Relaxed surfaces of NiIrSi2 (Pmn21)

Miller indices refer to the conventional cell with roughly a = 3.2 Å, b = 5.4 Å, c = 6.0 Å. A slab's termination, or an adsorbate's site, needn't be the most stable one. Unless it was free, the lattice is the bulk crystal's, which may come from another functional.

A (101) slab (8 Ir, 8 Ni and 16 Si atoms), relaxed in r2SCAN+rVV10 with the first 12 atoms held:
32
Lattice="5.2167 0 0 0 6.7974 0 0 0 25.1822" pbc="T T F"
Ni 1.288 0.919 10.959
Ni 3.928 4.318 10.959
Ir 3.888 1.457 11.275
Ir 1.329 4.856 11.275
Si 0.369 2.843 12.088
Si 4.848 6.242 12.088
Si 2.239 1.159 13.094
Si 2.977 4.558 13.094
Ni 3.928 2.577 13.926
Ni 1.288 5.975 13.926
Ir 1.329 3.115 14.242
Ir 3.888 6.514 14.242
Si 3.006 1.224 7.427
Si 2.21 4.622 7.427
Ni 1.261 2.619 8.133
Ni 3.955 6.018 8.133
Ir 3.847 3.216 8.235
Ir 1.37 6.615 8.235
Si 4.877 1.193 9.087
Si 0.34 4.591 9.087
Si 2.303 2.915 10.132
Si 2.914 6.314 10.132
Si 0.344 1.121 15.033
Si 4.872 4.52 15.033
Si 2.963 2.888 16.103
Si 2.253 6.287 16.103
Ni 3.925 0.923 16.86
Ni 1.291 4.321 16.86
Ir 1.298 1.494 17.119
Ir 3.919 4.892 17.119
Si 4.792 2.867 17.78
Si 0.424 6.265 17.78
